Relaxed structures: Zn0.25Mg0.75S0.6875Te0.3125/Zn0.25Mg0.75Se on Zn0.25Mg0.75S0.6875Te0.3125(001)

Each layer is strained to the substrate's lattice, and an alloy is one quasirandom cell.

Bulk Zn0.25Mg0.75S0.6875Te0.3125, strained in its (001) plane (12 Mg, 11 S, 5 Te and 4 Zn atoms), relaxed in r2SCAN+rVV10:
32
Lattice="8.235 0 0 0 8.235 0 0 0 11.5827" pbc="T T T"
Mg 4.348 3.943 0.692
Mg 4.118 0.169 0.913
Mg 8.062 4.114 0.934
Zn 0.021 0.032 1.008
S 2.017 0.005 2.272
S 6.234 0.02 2.278
Te 2.139 4.075 2.333
S 6.138 4.092 2.392
Mg 6.224 2.011 3.728
Mg 6.198 6.213 3.705
Mg 2.019 1.837 3.845
Mg 2.009 6.351 3.821
S 4.137 1.966 5.042
S 4.129 6.266 5.056
S 8.227 2.004 5.177
S 8.209 6.227 5.213
Mg 3.95 4.114 6.208
Zn 0.09 4.081 6.391
Mg 4.126 0.006 6.484
Zn 8.21 0.039 6.514
S 2.027 4.077 7.73
S 2.011 0.044 7.76
S 6.211 0.114 7.796
Te 6.167 4.035 7.843
Mg 2.001 6.175 9.03
Mg 2.227 2.06 9.212
Mg 6.181 6.403 9.209
Zn 6.089 1.881 9.36
S 4.185 1.984 10.772
Te 4.051 6.232 10.834
Te 8.223 1.982 10.851
Te 0.019 6.269 10.92

A superlattice of the two layers (36 Mg, 18 S, 24 Se, 6 Te and 12 Zn atoms), relaxed in r2SCAN:
96
Lattice="8.235 0 0 0 8.235 0 0 0 35.1054" pbc="T T T"
Mg 4.27 4.137 0.713
Mg 8.091 4.136 0.721
Zn 0.01 -0.001 0.856
Mg 4.114 8.231 0.877
S 1.987 8.228 2.186
S 6.258 8.233 2.192
S 6.187 4.142 2.258
Te 2.057 4.157 2.296
Mg 6.229 2.049 3.603
Mg 2.024 1.866 3.735
Mg 6.24 6.212 3.651
Mg 2.005 6.406 3.811
S 4.146 1.989 4.945
S 4.153 6.275 5.004
S 8.227 2.023 5.091
S 8.211 6.252 5.195
Mg 3.963 4.114 6.17
Zn 0.09 4.084 6.349
Mg 4.159 0.04 6.421
Zn 8.214 0.084 6.471
S 2.032 0.057 7.716
S 2.033 4.081 7.694
S 6.22 0.128 7.779
Te 6.173 4.045 7.82
Mg 2.007 6.182 9.002
Mg 2.217 2.064 9.187
Mg 6.213 6.414 9.203
Zn 6.088 1.893 9.356
S 4.172 1.979 10.755
Te 4.064 6.209 10.817
Te 8.223 1.979 10.856
Te 0.04 6.259 10.938
Mg 4.341 3.917 12.28
Mg 4.108 0.157 12.469
Mg 8.051 4.095 12.548
Zn 0.024 0.031 12.62
S 2.04 0.035 13.896
S 6.203 0.032 13.871
Te 2.139 4.064 13.935
S 6.121 4.075 13.999
Mg 6.166 6.221 15.289
Mg 6.195 2 15.366
Mg 2.063 6.353 15.415
Mg 2.042 1.861 15.51
S 4.141 6.217 16.72
S 8.211 6.259 16.734
S 4.148 1.993 16.764
S 8.208 1.959 16.814
Mg 4.097 4.116 18.035
Mg 0.016 4.129 18.051
Mg 4.137 8.209 18.146
Zn 8.214 8.202 18.119
Se 6.171 4.121 19.519
Se 2.057 4.103 19.61
Se 1.994 8.205 19.596
Se 6.239 8.203 19.569
Zn 2.034 2.033 21.003
Mg 6.188 2.063 21.011
Zn 2.038 6.153 21.017
Mg 6.187 6.143 21.062
Se 4.053 2.045 22.445
Se 0.054 2.053 22.476
Se 0.07 6.154 22.512
Se 4.041 6.161 22.485
Mg 0.037 0.003 24.005
Mg 4.079 0.005 23.993
Mg 0.038 4.088 24.022
Mg 4.072 4.086 24.007
Se 6.175 4.112 25.497
Se 6.173 8.225 25.479
Se 2.061 0.044 25.573
Se 2.053 4.051 25.594
Zn 2.044 2.037 27.031
Mg 6.181 2.041 27.015
Mg 2.056 6.175 27.039
Mg 6.189 6.179 27.029
Se 0.063 2.014 28.513
Se 4.051 2.071 28.468
Se 4.115 6.153 28.531
Se 0.016 6.22 28.574
Zn 0.053 0.019 29.985
Mg 4.057 0.011 29.98
Mg 0.042 4.105 30.034
Mg 4.077 4.098 30.049
Se 6.227 0.026 31.334
Se 1.998 0.008 31.54
Se 6.187 4.105 31.49
Se 2.047 4.113 31.642
Mg 6.199 2 32.929
Mg 6.202 6.247 32.883
Zn 2.037 2.031 33.009
Zn 2.034 6.207 32.996
Se 4.097 2.016 34.394
Se 4.105 6.236 34.36
Se 0.016 6.277 34.428
Se 0.024 1.976 34.455
